Relaxed surfaces of Pt5LuSi (P4/mmm)

Miller indices refer to the conventional cell with roughly a = 4.0 Å, c = 7.1 Å. A slab's termination, or an adsorbate's site, needn't be the most stable one. Unless it was free, the lattice is the bulk crystal's, which may come from another functional.

A (001) slab (4 Lu, 20 Pt and 4 Si atoms), relaxed in r2SCAN:
28
Lattice="5.635 0 0 0 5.635 0 0 0 29.4774" pbc="T T F"
Si 0 0 8.165
Pt 1.486 1.486 9.084
Pt 4.149 1.486 9.084
Pt 1.486 4.149 9.084
Pt 4.149 4.149 9.084
Pt 0 0 11.149
Lu 2.818 0 11.183
Lu 0 2.818 11.183
Pt 2.818 2.818 11.196
Pt 1.404 1.404 13.293
Pt 4.231 1.404 13.293
Pt 1.404 4.231 13.293
Pt 4.231 4.231 13.293
Si 2.818 2.818 14.718
Si 0 0 14.759
Pt 1.414 1.414 16.184
Pt 4.221 1.414 16.184
Pt 1.414 4.221 16.184
Pt 4.221 4.221 16.184
Pt 0 0 18.282
Lu 2.818 0 18.295
Lu 0 2.818 18.295
Pt 2.818 2.818 18.328
Pt 1.332 1.332 20.394
Pt 4.303 1.332 20.394
Pt 1.332 4.303 20.394
Pt 4.303 4.303 20.394
Si 2.818 2.818 21.312

A (001) slab (2 Lu, 10 Pt and 2 Si atoms), relaxed in r2SCAN with the first 5 atoms held:
14
Lattice="3.9846 0 0 0 3.9846 0 0 0 28.0304" pbc="T T F"
Pt 1.992 0 13.292
Pt 0 1.992 13.292
Si 0 0 14.739
Pt 1.992 0 16.186
Pt 0 1.992 16.186
Si 0 0 7.805
Pt 1.992 0 9.049
Pt 0 1.992 9.049
Pt 0 0 11.177
Lu 1.992 1.992 11.19
Pt 0 0 18.314
Lu 1.992 1.992 18.302
Pt 1.992 0 20.295
Pt 0 1.992 20.295

A (112) slab (5 Lu, 25 Pt and 5 Si atoms), relaxed in r2SCAN:
35
Lattice="5.635 0 0 0 9.0791 0 0 0 24.4896" pbc="T T F"
Pt 1.355 2.995 7.669
Pt 4.28 2.995 7.669
Pt 0 5.494 7.77
Lu 2.818 5.546 7.762
Si 2.818 0.987 7.919
Pt 1.388 8.067 8.046
Pt 4.247 8.067 8.046
Pt 1.403 1.246 9.864
Pt 4.232 1.246 9.864
Lu 0 3.818 10.012
Pt 2.818 3.803 9.997
Si 0 8.334 10.033
Pt 1.423 6.336 10.242
Pt 4.212 6.336 10.242
Pt 1.406 8.629 12.053
Pt 4.229 8.629 12.053
Pt 0 2.084 12.245
Lu 2.818 2.084 12.245
Si 2.818 6.624 12.245
Pt 1.406 4.619 12.436
Pt 4.229 4.619 12.436
Pt 1.423 6.911 14.248
Pt 4.212 6.911 14.248
Lu 0 0.35 14.478
Pt 2.818 0.366 14.492
Si 0 4.913 14.457
Pt 1.403 2.922 14.626
Pt 4.232 2.922 14.626
Pt 1.388 5.181 16.444
Pt 4.247 5.181 16.444
Si 2.818 3.181 16.571
Lu 2.818 7.701 16.728
Pt 0 7.754 16.72
Pt 1.355 1.173 16.821
Pt 4.28 1.173 16.821

A (113) slab (12 Lu, 60 Pt and 12 Si atoms), relaxed in r2SCAN:
84
Lattice="5.635 0 0 0 22.1017 0 0 0 26.1299" pbc="T T F"
Pt 1.493 4.781 7.552
Pt 4.142 4.781 7.552
Pt 1.389 15.489 8.01
Pt 4.246 15.489 8.01
Si 0 3.134 8.177
Lu 0 6.998 8.411
Pt 2.818 6.988 8.421
Pt 0 17.811 8.566
Lu 2.818 17.86 8.585
Pt 1.439 9.316 9.238
Pt 4.196 9.316 9.238
Pt 1.366 20.167 9.334
Pt 4.269 20.167 9.334
Si 0 11.252 9.504
Si 2.818 22.058 9.529
Pt 1.428 1.967 9.605
Pt 4.207 1.967 9.605
Pt 1.449 13.191 9.605
Pt 4.186 13.191 9.605
Lu 2.818 4.571 10.079
Pt 0 4.601 10.18
Lu 0 15.641 10.403
Pt 2.818 15.631 10.368
Pt 1.402 7.029 10.955
Pt 4.233 7.029 10.955
Si 2.818 9.049 11.216
Pt 1.422 18.064 11.182
Pt 4.213 18.064 11.182
Si 0 20.047 11.39
Pt 1.417 11.074 11.464
Pt 4.218 11.074 11.464
Pt 1.408 22.035 11.54
Pt 4.227 22.035 11.54
Lu 0 2.404 12.096
Pt 2.818 2.41 12.071
Lu 2.818 13.488 12.135
Pt 0 13.453 12.165
Pt 1.42 4.861 12.707
Pt 4.215 4.861 12.707
Si 0 6.878 12.948
Pt 1.411 15.903 12.919
Pt 4.224 15.903 12.919
Pt 1.406 8.905 13.211
Pt 4.229 8.905 13.211
Si 2.818 17.93 13.182
Pt 1.397 19.947 13.423
Pt 4.238 19.947 13.423
Lu 2.818 0.302 14.034
Lu 0 11.32 13.995
Pt 2.818 11.355 13.965
Pt 0 0.296 14.059
Pt 1.41 2.773 14.59
Pt 4.225 2.773 14.59
Si 2.818 4.761 14.74
Pt 1.401 13.734 14.666
Pt 4.234 13.734 14.666
Pt 1.396 6.744 14.948
Pt 4.24 6.744 14.948
Si 0 15.759 14.914
Pt 1.415 17.779 15.175
Pt 4.22 17.779 15.175
Lu 2.818 9.167 15.727
Pt 0 9.177 15.762
Pt 2.818 20.207 15.95
Lu 0 20.236 16.051
Pt 1.389 0.739 16.525
Pt 4.246 0.739 16.525
Pt 1.369 11.617 16.525
Pt 4.266 11.617 16.525
Si 0 2.75 16.601
Si 2.818 13.555 16.626
Pt 1.452 4.641 16.796
Pt 4.183 4.641 16.796
Pt 1.378 15.492 16.891
Pt 4.257 15.492 16.891
Lu 0 6.948 17.545
Pt 2.818 6.997 17.564
Pt 0 17.82 17.709
Lu 2.818 17.809 17.719
Si 2.818 21.673 17.952
Pt 1.429 9.319 18.12
Pt 4.206 9.319 18.12
Pt 1.324 20.027 18.578
Pt 4.311 20.027 18.578

A (111) slab (8 Lu, 40 Pt and 8 Si atoms), relaxed in r2SCAN:
56
Lattice="5.635 0 0 0 15.312 0 0 0 25.7191" pbc="T T F"
Si 0 3.053 7.999
Pt 1.471 1.325 8.421
Pt 4.164 1.325 8.421
Pt 1.426 9.091 8.606
Pt 4.209 9.091 8.606
Lu 0 14.178 8.841
Pt 0 6.665 8.923
Lu 2.818 6.664 8.9
Pt 2.818 14.161 8.894
Pt 1.426 4.211 9.408
Pt 4.209 4.211 9.408
Pt 1.48 11.785 9.461
Pt 4.155 11.785 9.461
Si 2.818 2.291 10.224
Si 0 10.011 10.308
Pt 1.402 0.374 10.992
Pt 4.233 0.374 10.992
Pt 1.419 8.064 11.096
Pt 4.217 8.064 11.096
Lu 0 5.592 11.526
Pt 2.818 5.591 11.527
Pt 0 13.204 11.488
Lu 2.818 13.211 11.522
Pt 1.416 3.098 12.06
Pt 4.219 3.098 12.06
Pt 1.409 10.754 12.146
Pt 4.226 10.754 12.146
Si 0 1.235 12.797
Si 2.818 8.892 12.923
Pt 1.408 14.686 13.574
Pt 4.227 14.686 13.574
Pt 1.401 7.029 13.66
Pt 4.234 7.029 13.66
Pt 0 4.536 14.192
Lu 2.818 4.535 14.193
Lu 0 12.228 14.197
Pt 2.818 12.235 14.231
Pt 1.399 2.064 14.623
Pt 4.236 2.064 14.623
Pt 1.415 9.753 14.727
Pt 4.22 9.753 14.727
Si 2.818 0.117 15.411
Si 0 7.837 15.496
Pt 1.391 5.917 16.311
Pt 4.244 5.917 16.311
Pt 1.338 13.654 16.258
Pt 4.297 13.654 16.258
Lu 0 3.463 16.82
Pt 2.818 3.463 16.796
Pt 0 11.279 16.825
Lu 2.818 11.261 16.878
Pt 1.392 1.037 17.113
Pt 4.243 1.037 17.113
Pt 1.346 8.803 17.299
Pt 4.289 8.803 17.299
Si 2.818 7.075 17.72
